Relaxed structures: P-6m2 NbN(10-10) on I41/amd HfSiO4(110)

6 cells of NbN(10-10) on 2 of HfSiO4(110), with [0001] along [001]; the film is strained by +4.9% and +3.8% in the plane and −2.1% along its normal. The learned potential PET-MAD placed the film on the substrate, for up to three pairs of terminations. DFT then relaxed up to 6 Å on each side of the interface, with the rest of the substrate held and the rest of the film rigid, and the same atoms of each slab alone.

The interface (16 Hf, 30 N, 30 Nb, 64 O and 16 Si atoms), relaxed in r2SCAN+rVV10:
156
Lattice="3.2248 5.0152 0 -7.7998 5.0152 0 0 0 43.2" pbc="T T F"
O -1.344 1.078 6.598
O -0.925 3.926 6.582
O -3.632 6.093 6.598
O -3.213 8.941 6.582
Si -1.143 2.507 7.379
Si -3.43 7.522 7.379
Hf -5.045 5.013 7.64
Hf 0.467 5.013 7.64
O -2.492 2.213 8.331
O 0.192 2.814 8.349
O -4.78 7.228 8.331
O -2.095 7.83 8.349
O -3.614 4.593 9.036
O 1.898 4.593 9.036
O -6.482 5.442 9.025
O -0.97 5.442 9.025
Hf -3.9 2.509 9.847
Hf 1.612 2.509 9.847
Si -0.001 0.001 9.88
Si -2.289 5.016 9.88
O -0.131 1.361 10.737
O -2.152 3.653 10.732
O -2.419 6.377 10.737
O -4.44 8.668 10.732
O -4.907 3.651 11.328
O 0.606 3.651 11.328
O -5.18 6.379 11.325
O 0.333 6.379 11.325
Hf -1.144 2.508 12.19
Si -5.044 5.015 12.19
Si 0.469 5.015 12.19
Hf -3.431 7.523 12.19
O -6.348 4.573 13.048
O -0.835 4.574 13.048
O -3.74 5.457 13.048
O 1.773 5.457 13.048
O 0.308 2.066 13.65
O -2.596 2.949 13.65
O -1.979 7.081 13.65
O -4.883 7.965 13.65
Hf 0 0 14.508
Si -3.9 2.508 14.508
Si 1.612 2.508 14.508
Hf -2.288 5.015 14.508
O -4.039 3.877 15.366
O 1.473 3.877 15.366
O -6.048 6.153 15.366
O -0.536 6.153 15.366
O -1.005 1.138 15.968
O -1.283 3.877 15.968
O -3.292 6.153 15.968
O -3.571 8.893 15.968
Si -1.144 2.508 16.826
Hf -5.044 5.015 16.826
Hf 0.469 5.015 16.826
Si -3.431 7.523 16.826
O -2.448 2.066 17.684
O 0.16 2.949 17.684
O -4.735 7.081 17.684
O -2.127 7.965 17.684
O -3.592 4.574 18.286
O 1.921 4.574 18.286
O -6.496 5.457 18.286
O -0.984 5.457 18.286
Si 0 0 19.144
Hf -3.9 2.508 19.144
Hf 1.612 2.508 19.144
Si -2.288 5.015 19.144
O -0.122 1.376 19.988
O -2.117 3.646 20.009
O -2.458 6.385 20.009
O -4.453 8.654 19.988
O -4.915 3.677 20.563
O 0.34 6.353 20.562
O 0.659 3.613 20.671
O -5.233 6.417 20.671
Hf -1.063 2.497 21.483
Si -5.096 5.005 21.461
Si 0.521 5.026 21.461
Hf -3.512 7.534 21.483
O -6.45 4.542 22.219
O 1.876 5.489 22.219
O -0.797 4.596 22.326
O -3.777 5.435 22.326
O -2.579 2.846 22.815
O -1.996 7.184 22.815
O 0.239 2.112 23.277
O -4.814 7.92 23.277
Si -3.9 2.508 23.698
Hf -2.287 5.016 23.663
Hf 0 0 23.779
Si 1.613 2.508 24.215
O 1.336 4.266 24.445
O -5.91 5.765 24.445
O -3.658 3.832 24.606
O -0.916 6.199 24.606
N 0.001 0 26.047
N 1.613 2.508 26.024
N -1.083 4.119 26.064
N -3.491 5.912 26.064
N -2.469 1.725 26.219
N -2.105 8.306 26.218
Nb 1.141 4.607 26.547
Nb -5.714 5.424 26.547
Nb -0.579 2.134 26.728
Nb -3.11 3.768 26.678
Nb -1.463 6.263 26.678
Nb -3.995 7.897 26.729
N -1.277 0.826 28.436
N -3.899 2.508 28.416
N 0.33 3.374 28.384
N -2.287 5.016 28.422
N -4.903 6.657 28.384
N -3.296 9.206 28.436
Nb -1.784 2.925 29.242
Nb 2.406 3.774 29.218
Nb -4.4 4.599 29.22
Nb -0.174 5.432 29.22
Nb -6.979 6.257 29.218
Nb -2.789 7.106 29.242
N -2.597 1.672 30.895
N -5.197 3.343 30.895
N -0.985 4.179 30.895
N -7.797 5.015 30.895
N -3.585 5.851 30.895
N -6.185 7.523 30.895
Nb -0.496 2.09 31.726
Nb -3.096 3.762 31.726
Nb 1.116 4.598 31.726
Nb -5.696 5.434 31.726
Nb -1.484 6.27 31.726
Nb -4.083 7.941 31.726
N -1.303 0.838 33.38
N -3.903 2.51 33.38
N 0.31 3.346 33.38
N -6.503 4.182 33.38
N -2.29 5.018 33.38
N -4.89 6.689 33.38
Nb 0.801 1.256 34.235
Nb -1.799 2.927 34.235
Nb 2.413 3.763 34.235
Nb -4.399 4.599 34.235
Nb -0.187 5.435 34.235
Nb -2.787 7.107 34.235
N -0.002 0.001 35.946
N -2.602 1.673 35.946
N 1.61 2.509 35.946
N -5.202 3.345 35.946
N -0.99 4.18 35.946
N -3.589 5.852 35.946
Nb -0.495 2.094 36.619
Nb -3.095 3.766 36.619
Nb 1.117 4.602 36.619
Nb -5.695 5.438 36.619
Nb -1.483 6.274 36.619
Nb -4.083 7.945 36.619

The strained slab of P-6m2 NbN(10-10) alone (30 N and 30 Nb atoms), relaxed in r2SCAN+rVV10:
60
Lattice="3.2248 5.0152 0 -7.7998 5.0152 0 0 0 24" pbc="T T F"
N 0.001 0.004 6.784
N -2.599 1.675 6.784
N 1.613 2.511 6.784
N -5.199 3.347 6.784
N -0.987 4.183 6.784
N -3.586 5.855 6.784
Nb -0.494 2.094 7.326
Nb -3.094 3.766 7.326
Nb 1.119 4.602 7.326
Nb -5.694 5.437 7.326
Nb -1.481 6.274 7.326
Nb -4.082 7.945 7.326
N -1.3 0.84 9.072
N -3.899 2.512 9.072
N 0.313 3.348 9.072
N -6.499 4.183 9.072
N -2.287 5.019 9.072
N -4.887 6.691 9.072
Nb 0.807 1.258 9.885
Nb -1.793 2.929 9.885
Nb 2.419 3.765 9.885
Nb -4.393 4.601 9.885
Nb -0.181 5.437 9.885
Nb -2.781 7.109 9.885
N 0.002 0.004 11.553
N -2.598 1.675 11.553
N 1.615 2.511 11.553
N -5.197 3.347 11.553
N -0.985 4.183 11.553
N -3.585 5.855 11.553
Nb -0.496 2.094 12.384
Nb -3.096 3.765 12.384
Nb 1.116 4.601 12.384
Nb -5.696 5.437 12.384
Nb -1.484 6.273 12.384
Nb -4.084 7.945 12.384
N -1.303 0.842 14.039
N -3.903 2.513 14.039
N 0.309 3.349 14.039
N -6.503 4.185 14.039
N -2.29 5.021 14.039
N -4.89 6.693 14.039
Nb 0.8 1.259 14.894
Nb -1.8 2.931 14.894
Nb 2.413 3.767 14.894
Nb -4.399 4.603 14.894
Nb -0.187 5.438 14.894
Nb -2.787 7.11 14.894
N -0.002 0.005 16.605
N -2.602 1.676 16.605
N 1.61 2.512 16.605
N -5.202 3.348 16.605
N -0.99 4.184 16.605
N -3.59 5.856 16.605
Nb -0.495 2.098 17.278
Nb -3.095 3.769 17.278
Nb 1.117 4.605 17.278
Nb -5.695 5.441 17.278
Nb -1.483 6.277 17.278
Nb -4.083 7.949 17.278
